Relaxed structures from a DFT study of interstitial Cl in amorphous Ga-Zn oxide (Ga:Zn = 1:5)

They can include metastable forms and reference structures, such as a clean host or a free molecule. Learned potentials proposed many of the starting structures, and made any amorphous part.

A periodic cell (ClGa12O78Zn60, charge -1), relaxed in r2SCAN:
151
Lattice="12.244 0 0 0 12.244 0 0 0 12.244" pbc="T T T"
O 2.813 9.804 0.04
O 7.729 10.228 0.039
Zn 8.784 11.805 0.119
Ga 0.989 3.479 0.232
O 5.061 12.044 0.234
Zn 7.624 2.356 0.404
Ga 3.793 8.286 0.434
Zn 5.818 10.244 0.431
O 0.887 5.256 0.651
Ga 8.781 8.921 0.8
O 10.508 9.53 0.904
O 9.444 2.364 1.028
Zn 5.898 4.375 1.13
Zn 2.784 5.656 1.085
Zn 11.399 6.155 1.143
Zn 11.284 11.381 1.148
O 0.87 11.921 1.099
O 9.629 5.447 1.413
O 0.46 2.597 1.733
O 5.209 8.877 1.678
Zn 2.145 10.505 1.743
O 3.274 1.409 1.804
O 4.143 4.57 1.769
O 0.704 9.238 1.783
O 2.973 7.376 1.911
Zn 5.232 0.75 2.002
O 6.357 2.445 1.961
Ga 1.424 1.072 2.101
O 9.491 11.922 2.072
O 6.501 5.959 2.406
Ga 9.511 1.464 2.614
O 8.198 8.99 2.599
Zn 6.538 7.867 2.748
Zn 11.266 8.979 2.675
Zn 8.406 5.595 2.838
O 11.759 7.02 2.826
Zn 3.561 3.039 2.879
Zn 1.42 7.722 2.918
O 6.053 11.469 2.886
Zn 7.993 11.008 3.005
Zn 4.873 9.901 3.314
Zn 4.9 5.444 3.437
Zn 0.132 3.451 3.525
O 3.09 10.574 3.489
O 10.82 2.101 3.729
O 1.157 0.665 3.838
O 8.143 1.513 3.867
Ga 6.788 2.837 3.907
O 2.013 3.795 3.882
O 5.048 3.524 4.131
O 7.98 4.258 4.295
Zn 10.727 6.396 4.287
O 8.779 6.784 4.43
O 10.735 9.394 4.443
O 5.944 8.65 4.528
Zn 8.95 8.71 4.526
Zn 2.759 0.036 4.6
O 4.428 0.941 4.605
O 11.234 4.567 4.697
O 3.693 6.208 4.698
Zn 9.688 3.388 4.821
O 1.206 8.318 4.766
Zn 6.002 12.029 4.818
Zn 11.844 0.898 4.89
O 7.859 11.218 4.958
Zn 2.446 9.661 5.125
Ga 2.639 4.84 5.231
Zn 8.809 0.593 5.603
Zn 7.647 5.701 5.68
Zn 4.771 7.517 5.679
Ga 11.952 8.713 5.694
Ga 4.654 2.257 5.893
O 6.503 2.327 5.873
Zn 6.94 9.697 5.959
O 10.615 0.016 6.102
O 11.23 7.047 6.183
O 2.106 11.351 6.246
O 0.375 1.84 6.444
O 9.334 2.487 6.48
O 3.59 3.668 6.462
Zn 11.681 5.091 6.541
O 3.648 8.903 6.453
O 5.561 10.948 6.469
O 1.397 5.014 6.621
O 5.931 6.167 6.597
O 8.722 9.136 6.62
Zn 9.991 10.666 6.945
Zn 1.705 2.996 7.089
O 11.849 9.919 7.113
Zn 0.453 11.912 7.123
Zn 3.752 11.059 7.209
Ga 7.672 2.487 7.3
Zn 9.715 7.488 7.287
O 4.372 1.043 7.446
O 8.514 6.032 7.448
Zn 4.624 5.056 7.549
Zn 11.007 2.046 7.553
O 7.785 0.678 7.681
Zn 6.01 0.042 7.793
O 11.017 4.115 8.043
Ga 2.982 8.472 8.103
Zn 1.684 6.089 8.194
O 3.651 6.749 8.348
Zn 6.851 6.725 8.287
O 1.268 7.95 8.415
O 7.339 3.724 8.559
Zn 9.121 4.63 8.677
O 12.015 0.446 8.763
O 2.081 2.576 8.888
Zn 12.024 9.021 8.901
O 6.895 8.602 9.022
Zn 8.593 9.359 8.965
O 3.512 10.037 9.001
O 9.544 10.987 9.003
O 10.222 8.195 9.068
Zn 3.71 1.537 9.171
O 4.404 4.39 9.353
Zn 8.326 0.159 9.487
O 6.201 11.515 9.604
Cl 9.629 2.143 9.715
Zn 5.371 9.735 9.656
O 1.143 5.222 9.836
Zn 0.953 1.394 9.945
Zn 11.639 4.332 9.882
Zn 11.206 11.454 10.027
Zn 6.152 3.909 10.125
Zn 2.684 3.981 10.084
O 6.328 6.101 10.063
Zn 4.396 6.289 10.147
O 9.89 5.211 10.434
O 2.568 0.401 10.547
O 0.354 10.093 10.473
O 5.029 1.982 10.592
Zn 10.195 7.14 10.662
Zn 2.324 10.718 10.652
Ga 5.907 0.439 10.995
Zn 6.867 7.726 10.967
O 12.164 2.795 11.103
Zn 1.251 6.538 11.243
O 5.247 8.739 11.344
O 7.666 0.832 11.386
O 3.184 6.773 11.56
O 11.809 7.309 11.731
O 10.586 12.188 11.72
Zn 10.66 1.883 11.89
O 2.672 3.234 11.855
O 7.092 4.094 11.905
O 8.558 7.491 11.87
Zn 3.453 1.438 12.001
Zn 8.703 5.214 12.011
Zn 0.112 9.135 12.173

A periodic cell (ClGa12O78Zn60, charge -1), relaxed in HSE06:
151
Lattice="12.244 0 0 0 12.244 0 0 0 12.244" pbc="T T T"
O 2.831 9.813 0.045
O 7.73 10.238 0.051
Zn 8.778 11.818 0.124
Ga 0.986 3.478 0.231
O 5.08 12.048 0.235
Zn 7.622 2.366 0.397
Ga 3.79 8.289 0.436
Zn 5.815 10.238 0.424
O 0.891 5.251 0.648
Ga 8.778 8.933 0.803
O 10.502 9.538 0.913
O 9.438 2.356 1.024
Zn 2.792 5.661 1.077
Zn 11.397 6.15 1.142
O 0.857 11.925 1.125
Zn 5.904 4.372 1.151
Zn 11.271 11.391 1.151
O 9.624 5.444 1.412
O 0.471 2.603 1.733
O 5.206 8.879 1.677
Zn 2.132 10.503 1.74
O 3.273 1.406 1.804
O 4.138 4.564 1.767
O 0.701 9.231 1.772
O 2.976 7.376 1.907
Zn 5.236 0.751 1.998
O 6.365 2.448 1.965
Ga 1.426 1.078 2.105
O 9.476 11.932 2.075
O 6.496 5.963 2.415
Ga 9.499 1.469 2.612
O 8.197 8.989 2.597
Zn 11.271 8.96 2.67
Zn 8.399 5.598 2.84
O 11.764 7.009 2.823
Zn 6.53 7.875 2.75
Zn 3.558 3.039 2.882
Zn 1.422 7.725 2.913
O 6.046 11.475 2.901
Zn 7.983 11.007 3.011
Zn 4.867 9.905 3.306
Zn 4.891 5.43 3.435
Zn 0.136 3.456 3.522
O 3.083 10.571 3.492
O 10.813 2.102 3.716
O 1.162 0.69 3.841
O 8.143 1.525 3.87
Ga 6.788 2.843 3.914
O 2.016 3.797 3.892
O 5.053 3.519 4.128
O 7.978 4.258 4.299
Zn 10.74 6.39 4.291
O 8.791 6.777 4.426
O 10.739 9.379 4.436
O 5.943 8.652 4.53
Zn 8.957 8.7 4.523
Zn 2.752 0.031 4.598
O 4.419 0.945 4.622
O 11.232 4.56 4.698
O 3.696 6.196 4.707
Zn 9.685 3.381 4.815
O 1.202 8.327 4.76
Zn 6 12.038 4.824
Zn 11.84 0.916 4.885
O 7.859 11.224 4.96
Zn 2.439 9.665 5.131
Ga 2.646 4.831 5.238
Zn 8.817 0.595 5.601
Zn 7.651 5.707 5.683
Zn 4.768 7.516 5.675
Ga 11.951 8.708 5.688
Ga 4.655 2.247 5.908
O 6.499 2.331 5.88
Zn 6.936 9.709 5.953
O 10.621 0.002 6.086
O 11.239 7.044 6.182
O 2.104 11.351 6.25
O 0.374 1.834 6.45
O 9.334 2.485 6.48
O 3.598 3.663 6.463
Zn 11.695 5.084 6.534
O 3.647 8.904 6.452
O 5.56 10.955 6.472
O 1.407 5.006 6.627
O 5.933 6.172 6.601
O 8.719 9.13 6.609
Zn 9.998 10.657 6.94
Zn 1.706 2.992 7.096
O 11.848 9.909 7.106
Zn 0.443 11.917 7.121
Zn 3.75 11.053 7.206
Ga 7.675 2.485 7.297
Zn 9.721 7.487 7.279
O 8.518 6.036 7.448
O 4.375 1.039 7.456
Zn 11.007 2.051 7.553
Zn 4.623 5.057 7.552
O 7.781 0.683 7.679
Zn 6.012 0.04 7.798
O 11.021 4.115 8.041
Ga 2.985 8.473 8.098
Zn 1.694 6.093 8.197
Zn 6.856 6.735 8.283
O 3.653 6.756 8.345
O 1.276 7.952 8.404
O 7.351 3.717 8.556
Zn 9.128 4.631 8.671
O 12.019 0.444 8.771
O 2.087 2.57 8.891
Zn 12.029 9.011 8.893
O 6.902 8.608 9.024
Zn 8.606 9.351 8.961
O 3.518 10.028 8.997
O 9.541 10.986 8.998
O 10.225 8.187 9.065
Zn 3.704 1.519 9.179
O 4.404 4.404 9.362
Zn 8.326 0.159 9.477
O 6.2 11.521 9.61
Cl 9.634 2.139 9.705
Zn 5.377 9.737 9.659
O 1.146 5.219 9.831
Zn 0.955 1.397 9.948
Zn 11.638 4.33 9.88
Zn 11.2 11.454 10.025
Zn 6.161 3.932 10.116
Zn 2.685 3.974 10.085
O 6.33 6.109 10.057
Zn 4.397 6.302 10.142
O 9.889 5.211 10.432
O 0.344 10.086 10.47
O 2.56 0.393 10.552
O 5.019 1.971 10.596
Zn 10.189 7.139 10.665
Zn 2.315 10.71 10.655
Ga 5.913 0.443 10.996
Zn 6.87 7.728 10.961
O 12.158 2.799 11.108
Zn 1.249 6.521 11.247
O 5.25 8.737 11.344
O 7.668 0.84 11.379
O 3.185 6.779 11.561
O 11.807 7.301 11.728
O 10.581 12.188 11.719
Zn 10.65 1.881 11.879
O 2.66 3.225 11.853
O 7.086 4.103 11.908
O 8.56 7.511 11.871
Zn 3.454 1.436 11.997
Zn 8.709 5.205 12.009
Zn 0.085 9.127 12.17

A periodic cell (Ga12O78Zn60), relaxed in r2SCAN:
150
Lattice="12.244 0 0 0 12.244 0 0 0 12.244" pbc="T T T"
Zn 10.903 1.891 0.059
O 2.841 9.803 0.068
O 7.782 10.278 0.062
Zn 8.801 11.877 0.117
Ga 1.016 3.486 0.201
O 5.193 12.075 0.241
Zn 7.682 2.393 0.385
Ga 3.828 8.28 0.445
Zn 5.862 10.244 0.444
O 0.918 5.243 0.655
Ga 8.805 8.935 0.809
O 10.54 9.516 0.947
O 9.432 2.355 1.146
Zn 2.817 5.647 1.08
Zn 5.928 4.359 1.183
Zn 11.445 6.155 1.168
Zn 11.252 11.357 1.187
O 0.846 11.866 1.158
O 9.665 5.469 1.444
O 0.366 2.509 1.627
O 5.234 8.882 1.689
O 3.29 1.395 1.795
O 4.158 4.547 1.784
O 0.743 9.171 1.811
Zn 2.153 10.467 1.782
O 3.026 7.356 1.928
Zn 5.292 0.752 2.018
O 6.421 2.429 1.976
Ga 1.446 1.049 2.081
O 9.452 11.906 2.097
O 6.515 5.936 2.46
O 8.21 8.945 2.606
Ga 9.425 1.416 2.716
Zn 11.315 8.925 2.716
Zn 6.533 7.847 2.764
Zn 3.569 3.021 2.887
Zn 8.436 5.594 2.866
O 11.81 6.966 2.878
O 6.054 11.438 2.905
Zn 1.476 7.672 2.959
Zn 7.98 10.939 3.013
Zn 4.854 9.879 3.328
Zn 0.118 3.366 3.527
Zn 4.889 5.429 3.462
O 3.085 10.584 3.53
O 1.222 0.769 3.849
O 10.801 2.045 3.757
O 1.985 3.795 3.832
O 8.081 1.458 3.994
Ga 6.795 2.842 3.953
O 5.056 3.489 4.139
O 8.023 4.229 4.298
Zn 10.771 6.333 4.331
O 8.821 6.746 4.481
O 5.928 8.627 4.546
Zn 8.973 8.671 4.533
O 10.766 9.329 4.487
Zn 2.795 0.064 4.632
O 4.505 0.922 4.671
O 3.673 6.17 4.73
O 11.253 4.498 4.751
O 1.241 8.279 4.807
Zn 6.029 11.952 4.83
Zn 11.871 0.845 4.879
Zn 9.696 3.347 4.87
O 7.892 11.136 4.976
Ga 2.586 4.809 5.222
Zn 2.418 9.681 5.166
Zn 8.828 0.509 5.685
Zn 7.648 5.656 5.688
Zn 4.738 7.508 5.691
Ga 11.979 8.636 5.739
Ga 4.696 2.253 5.953
O 6.516 2.554 6.036
Zn 6.953 9.631 5.982
O 10.664 12.177 6.088
O 11.262 6.969 6.247
O 2.115 11.373 6.278
O 0.417 1.778 6.439
O 3.565 3.643 6.445
O 9.391 2.428 6.534
O 3.628 8.898 6.493
O 5.595 10.91 6.508
O 1.376 4.972 6.648
Zn 11.663 4.986 6.61
O 5.94 6.158 6.595
O 8.74 9.069 6.661
Zn 10.036 10.574 6.919
Zn 1.738 2.94 7.094
O 11.897 9.87 7.147
Zn 0.424 11.917 7.143
Zn 3.77 11.023 7.219
Zn 9.71 7.397 7.304
Ga 7.747 2.463 7.387
O 4.419 1.032 7.486
Zn 4.592 5.054 7.505
O 8.502 5.929 7.491
Zn 11.061 2.008 7.551
O 7.857 0.627 7.687
Zn 6.047 0.028 7.797
O 11.009 3.978 8.142
Zn 1.682 6.076 8.195
Ga 2.995 8.457 8.156
O 3.662 6.721 8.344
Zn 6.846 6.742 8.272
O 1.304 7.922 8.571
O 11.894 0.547 8.783
Zn 9.167 4.616 8.777
O 2.092 2.542 8.902
O 7.646 3.414 8.908
Zn 12.03 9.001 8.948
O 6.913 8.598 9.027
Zn 8.637 9.309 8.96
O 3.54 10.031 9.035
O 9.593 10.95 9.03
O 10.242 8.134 9.076
Zn 3.715 1.493 9.198
O 4.466 4.355 9.315
Zn 8.298 0.026 9.484
O 6.259 11.52 9.625
Zn 5.402 9.741 9.676
Zn 11.674 4.331 9.942
O 1.18 5.192 9.851
Zn 0.942 1.39 9.963
O 6.358 6.08 10.047
Zn 6.197 3.911 10.146
Zn 2.739 3.963 10.056
Zn 4.421 6.255 10.138
Zn 11.212 11.484 10.082
O 9.939 5.182 10.506
O 0.349 10.122 10.5
O 2.552 0.393 10.573
O 5.034 1.98 10.62
Zn 10.231 7.129 10.703
Zn 2.343 10.705 10.678
Ga 5.998 0.489 10.993
Zn 6.886 7.705 10.964
O 12.116 2.768 11.108
O 7.806 0.93 11.236
Zn 1.292 6.551 11.224
O 5.289 8.744 11.362
O 3.226 6.766 11.56
O 11.853 7.308 11.748
O 10.611 0.043 11.759
O 2.687 3.22 11.834
O 7.113 4.124 11.944
O 8.578 7.505 11.876
Zn 3.498 1.436 12.002
Zn 8.714 5.247 12.061
Zn 0.147 9.135 12.2
